Relaxed crystal structures

Y2CoCuSn2 (P21/m), relaxed in r2SCAN:
{"group": "P2_1/m", "cell": {"a": 7.32, "b": 4.554, "c": 7.62, "beta": 89.6}, "sites": [["Y", "2e", 0.0124, 0.25, 0.7132], ["Y", "2e", 0.5176, 0.25, 0.7869], ["Cu", "2e", 0.3201, 0.25, 0.425], ["Co", "2e", 0.8394, 0.25, 0.0654], ["Sn", "2e", 0.2112, 0.25, 0.0915], ["Sn", "2e", 0.7112, 0.25, 0.3977]]}

Yb2NiZnSn2 (Pmc21), relaxed in r2SCAN:
{"group": "Pmc2_1", "cell": {"a": 4.545, "b": 7.781, "c": 7.251}, "sites": [["Yb", "2a", 0, 0.4563, 0.008], ["Yb", "2b", 0.5, 0.0421, 0.9893], ["Ni", "2a", 0, 0.1691, 0.3117], ["Zn", "2b", 0.5, 0.3376, 0.6935], ["Sn", "2a", 0, 0.8511, 0.196], ["Sn", "2b", 0.5, 0.6722, 0.7985]]}

Yb3LuNiCu3Sn4 (Pmc21), relaxed in r2SCAN:
{"group": "Pmc2_1", "cell": {"a": 9.039, "b": 7.654, "c": 7.178}, "sites": [["Lu", "2a", 0, 0.4597, 0.01], ["Yb", "2b", 0.5, 0.4587, 0.0058], ["Yb", "4c", 0.2471, 0.0431, 0.9873], ["Ni", "2a", 0, 0.1761, 0.2971], ["Cu", "2b", 0.5, 0.1702, 0.3067], ["Cu", "4c", 0.2475, 0.3331, 0.6861], ["Sn", "2a", 0, 0.8431, 0.1953], ["Sn", "2b", 0.5, 0.8409, 0.1978], ["Sn", "4c", 0.2462, 0.6601, 0.7973]]}

Yb2NiCdSn2 (Pmc21), relaxed in r2SCAN:
{"group": "Pmc2_1", "cell": {"a": 4.641, "b": 8.01, "c": 7.358}, "sites": [["Yb", "2a", 0, 0.4533, 0.008], ["Yb", "2b", 0.5, 0.0348, 0.9897], ["Ni", "2a", 0, 0.1734, 0.3292], ["Cd", "2b", 0.5, 0.3355, 0.7016], ["Sn", "2a", 0, 0.8684, 0.2028], ["Sn", "2b", 0.5, 0.6816, 0.7894]]}
